Relaxed surfaces of MnGeCo2 (Fm-3m)

Miller indices refer to the conventional cell with roughly a = 5.7 Å. A slab's termination, or an adsorbate's site, needn't be the most stable one. Unless it was free, the lattice is the bulk crystal's, which may come from another functional.

A (110) slab (8 Co, 4 Ge and 4 Mn atoms, net moment 20.2 μB), relaxed in RPBE:
16
Lattice="4.0873 0 0 0 5.7803 0 0 0 20.4109" pbc="T T F"
Mn 0 0 7.062
Ge 0 2.89 7.083
Co 2.044 1.513 7.245
Co 2.044 4.268 7.245
Ge 2.044 0 9.178
Co 0 1.452 9.178
Mn 2.044 2.89 9.216
Co 0 4.329 9.178
Mn 0 0 11.195
Co 2.044 1.438 11.233
Ge 0 2.89 11.233
Co 2.044 4.342 11.233
Co 0 1.378 13.166
Co 0 4.403 13.166
Ge 2.044 0 13.328
Mn 2.044 2.89 13.349

A (110) slab with H added as an adsorbate (16 Co, 8 Ge, 1 H and 8 Mn atoms, net moment 39.7 μB), relaxed in RPBE with the first 16 atoms held:
33
Lattice="4.0873 5.7803 0 -4.0873 5.7803 0 0 0 20.4109" pbc="T T F"
Mn 0 0 5.812
Ge 0 2.89 5.833
Mn 0 5.78 5.812
Ge 0 8.67 5.833
Co -2.044 4.268 5.995
Co 2.044 4.268 5.995
Co -2.044 7.293 5.995
Co 2.044 7.293 5.995
Co 0 1.452 7.928
Co 0 4.329 7.928
Ge -2.044 5.78 7.928
Ge 2.044 5.78 7.928
Co 0 7.232 7.928
Co 0 10.109 7.928
Mn -2.044 2.89 7.966
Mn 2.044 2.89 7.966
Mn 0 0.008 9.945
Mn 0 5.772 9.945
Ge 0 2.89 9.953
Co -2.047 4.34 9.985
Co 2.047 4.34 9.985
Co -2.04 7.221 9.985
Co 2.04 7.221 9.985
Ge 0 8.67 10.001
Co 0 1.406 11.924
Co 0 4.374 11.924
Co 0 7.128 11.911
Co 0 10.213 11.911
Ge -2.044 5.78 12.088
Ge 2.043 5.78 12.088
Mn -2.021 8.67 12.124
Mn 2.02 8.67 12.125
H -0.017 2.89 12.848

A (110) slab with N added as an adsorbate (16 Co, 8 Ge, 8 Mn and 1 N atoms, net moment 38.9 μB), relaxed in RPBE with the first 16 atoms held:
33
Lattice="4.0873 5.7803 0 -4.0873 5.7803 0 0 0 20.4109" pbc="T T F"
Mn 0 0 5.812
Ge 0 2.89 5.833
Mn 0 5.78 5.812
Ge 0 8.67 5.833
Co -2.044 4.268 5.995
Co 2.044 4.268 5.995
Co -2.044 7.293 5.995
Co 2.044 7.293 5.995
Co 0 1.452 7.928
Co 0 4.329 7.928
Ge -2.044 5.78 7.928
Ge 2.044 5.78 7.928
Co 0 7.232 7.928
Co 0 10.109 7.928
Mn -2.044 2.89 7.966
Mn 2.044 2.89 7.966
Ge 0 2.89 9.906
Co -2.007 4.325 10.021
Co 2.007 4.325 10.021
Mn 0 5.827 9.955
Co -2.08 7.235 10.021
Co 2.08 7.235 10.021
Ge 0 8.67 9.975
Mn 0 11.514 9.955
Co 0 7.252 11.928
Co 0 10.089 11.928
Co 0 1.229 12.015
Co 0 4.551 12.015
Ge -2.044 5.78 12.081
Ge 2.044 5.78 12.081
Mn -1.953 2.89 12.189
Mn 1.953 2.89 12.189
N 0 2.89 12.69

A (110) slab (16 Co, 8 Ge and 8 Mn atoms, net moment 40.3 μB), relaxed in RPBE with the first 16 atoms held:
32
Lattice="4.0873 5.7803 0 -4.0873 5.7803 0 0 0 20.4109" pbc="T T F"
Mn 0 0 5.812
Ge 0 2.89 5.833
Mn 0 5.78 5.812
Ge 0 8.67 5.833
Co -2.044 4.268 5.995
Co 2.044 4.268 5.995
Co -2.044 7.293 5.995
Co 2.044 7.293 5.995
Co 0 1.452 7.928
Co 0 4.329 7.928
Ge -2.044 5.78 7.928
Ge 2.044 5.78 7.928
Co 0 7.232 7.928
Co 0 10.109 7.928
Mn -2.044 2.89 7.966
Mn 2.044 2.89 7.966
Mn 0 5.782 9.949
Mn 0 11.559 9.949
Ge 0 2.89 9.984
Co -2.043 4.344 9.985
Co 2.043 4.344 9.985
Co -2.044 7.217 9.985
Co 2.044 7.217 9.985
Ge 0 8.67 9.982
Co 0 1.379 11.917
Co 0 4.402 11.917
Co 0 7.165 11.917
Co 0 10.175 11.917
Mn -2.041 2.89 12.097
Mn 2.041 2.89 12.097
Ge -2.044 5.78 12.089
Ge 2.044 5.78 12.089
